Computed properties of Li9Zn2 (C2/m)

Li9Zn2 was modelled from Cu9Zn2 (C2/m; itself a constructed crystal) by replacing Cu by Li.

The geometry is from r2SCAN (500 eV cutoff) under symmetry constraints. Values from PBEsol and the machine-learned potential MACE-MPA-0 follow a separate relaxation.

Computing times, on virtual CPUs of a shared AMD EPYC server
Method | k-points | One run
r2SCAN | 8×5×8 | 83 s on 1 CPU
PBEsol | 8×5×8 | 49 s on 1 CPU
r2SCAN+rVV10 | 8×5×8 | 47 s on 1 CPU
HSE06 | 8×5×8 | 1.7 min on 6 CPUs
MACE-MPA-0 | n/a | under 1 s on 1 CPU
One run is the wall time to compute the 11-atom cell from scratch, at fixed geometry with those k-points, plus any analysis of its bands, orbitals and charges, which differs between methods.

The density of states is a broadened average over interpolated bands, and can be 20% or more from the value at the Fermi level itself.

{"space_group": "C2/m (No. 12)", "abc_angstrom": [14.71, 4.2, 6.445], "angles": [90, 105.85, 90], "sites": [["Li", "2a", 0, 0, 0], ["Li", "4i", 0.0959, 0, 0.4419], ["Li", "4i", 0.8163, 0, 0.0738], ["Li", "4i", 0.2725, 0, 0.3647], ["Li", "4i", 0.4595, 0, 0.2565], ["Zn", "4i", 0.6407, 0, 0.182]]}

Property | Method and value
Formation energy (eV/atom) | r2SCAN gives −0.058, PBEsol gives −0.055, MACE-MPA-0 gives −0.072
Volume per atom (Å³) | r2SCAN gives 17.41, PBEsol gives 16.90, MACE-MPA-0 gives 17.36
Bulk modulus (GPa) | MACE-MPA-0 gives 23
Density of states within 0.4 eV of E_F (states/eV per atom) | r2SCAN gives 0.38, PBEsol gives 0.40

It has no band gap in r2SCAN. It has none in HSE06 either.

At 0 K, MACE-MPA-0 finds no imaginary vibration in a supercell of 44 atoms.